Relaxed structures: GaAs/In0.0625Al0.3125Ga0.625P on GaAs(110)

Each layer is strained to the substrate's lattice, and an alloy is one quasirandom cell.

A superlattice of the two layers (Al10As32Ga52In2P32), relaxed in r2SCAN:
128
Lattice="7.9917 0 0 0 11.302 0 0 0 31.2149" pbc="T T T"
Ga 0 0.038 0.955
Ga 3.996 0.041 0.961
As 1.998 4.254 0.983
As 5.994 4.254 0.983
Ga 0 5.687 0.976
Ga 3.996 5.688 0.956
As 2 9.908 0.981
As 5.992 9.908 0.981
As 0 1.436 2.973
As 3.996 1.436 2.977
Ga 1.998 2.855 2.991
Ga 5.993 2.855 2.991
As 0 7.09 2.982
As 3.996 7.087 2.973
Ga 1.999 8.508 2.99
Ga 5.993 8.508 2.99
Ga 0 0.028 4.977
Ga 3.996 0.027 4.977
As 1.998 4.265 4.989
As 5.994 4.265 4.989
Ga 0 5.68 4.978
Ga 3.996 5.679 4.978
As 1.998 9.917 4.988
As 5.993 9.917 4.988
As 0 1.439 6.98
As 3.996 1.439 6.975
Ga 1.998 2.852 6.987
Ga 5.993 2.852 6.988
As 0 7.094 6.971
As 3.996 7.091 6.98
Ga 1.999 8.506 6.987
Ga 5.993 8.506 6.987
Ga 0 0.028 8.982
Ga 3.996 0.03 8.975
As 1.997 4.266 8.985
As 5.994 4.266 8.985
Ga 0 5.677 8.96
Ga 3.996 5.679 8.98
As 1.999 9.916 8.988
As 5.993 9.916 8.988
As 0 1.442 10.982
As 3.996 1.451 10.967
Ga 1.996 2.859 10.989
Ga 5.996 2.859 10.989
As 0 7.083 10.952
As 3.996 7.084 10.985
Ga 1.997 8.498 10.985
Ga 5.995 8.498 10.985
Ga 3.996 0.025 12.946
Ga 0 5.68 12.949
Ga 0 0.032 12.982
As 1.999 4.256 13.004
As 5.993 4.256 13.004
Ga 3.996 5.681 12.992
As 2.003 9.92 12.977
As 5.988 9.92 12.977
As 0 7.161 14.882
As 0 1.412 15.006
As 3.996 1.376 14.973
Ga 2.017 2.821 15
Ga 5.975 2.821 15
As 3.996 7.074 15.009
Ga 2.018 8.538 15
Ga 5.974 8.538 15
In 0 5.583 16.944
P 2.098 4.148 16.955
P 5.894 4.148 16.955
Al 3.996 5.588 16.975
P 1.998 9.889 16.955
P 5.994 9.889 16.955
Al 0 11.243 16.981
Ga 3.996 11.238 16.972
P 0 1.405 18.858
P 3.996 1.379 18.87
Al 2.015 2.751 18.867
Al 5.977 2.751 18.867
P 0 7.136 18.935
P 3.996 7.056 18.854
Ga 2.011 8.455 18.861
Ga 5.981 8.455 18.861
P 1.995 4.233 20.745
P 5.997 4.233 20.745
Al 0 5.628 20.76
Ga 3.996 5.617 20.759
P 2.009 9.897 20.751
P 5.983 9.897 20.751
Ga 0 11.263 20.759
Ga 3.996 11.25 20.756
P 3.996 1.374 22.644
Ga 2.016 2.761 22.632
Ga 5.976 2.761 22.632
P 0 7.136 22.583
Ga 2.012 8.461 22.642
Ga 5.98 8.461 22.642
P 0 1.4 22.66
P 3.996 7.056 22.662
P 2.1 4.139 24.561
P 5.892 4.139 24.561
In 0 5.592 24.584
Al 3.996 5.604 24.558
P 1.998 9.884 24.556
P 5.993 9.884 24.556
Al 0 11.261 24.561
Ga 3.996 11.256 24.563
P 0 1.401 26.463
P 3.996 1.369 26.487
Al 2.017 2.75 26.477
Al 5.975 2.75 26.477
P 3.996 7.061 26.456
Ga 2.013 8.469 26.476
Ga 5.979 8.469 26.476
P 0 7.147 26.582
P 1.996 4.241 28.341
P 5.996 4.241 28.341
Al 0 5.619 28.396
Ga 3.996 5.616 28.36
P 2.004 9.896 28.373
P 5.988 9.896 28.373
Ga 0 11.261 28.371
Ga 3.996 11.255 28.392
P 0 1.425 30.247
Ga 1.998 2.785 30.229
Ga 5.993 2.785 30.229
P 3.996 7.069 30.246
Ga 1.997 8.425 30.236
Ga 5.995 8.425 30.236
P 3.996 1.43 30.256
P 0 7.069 30.275
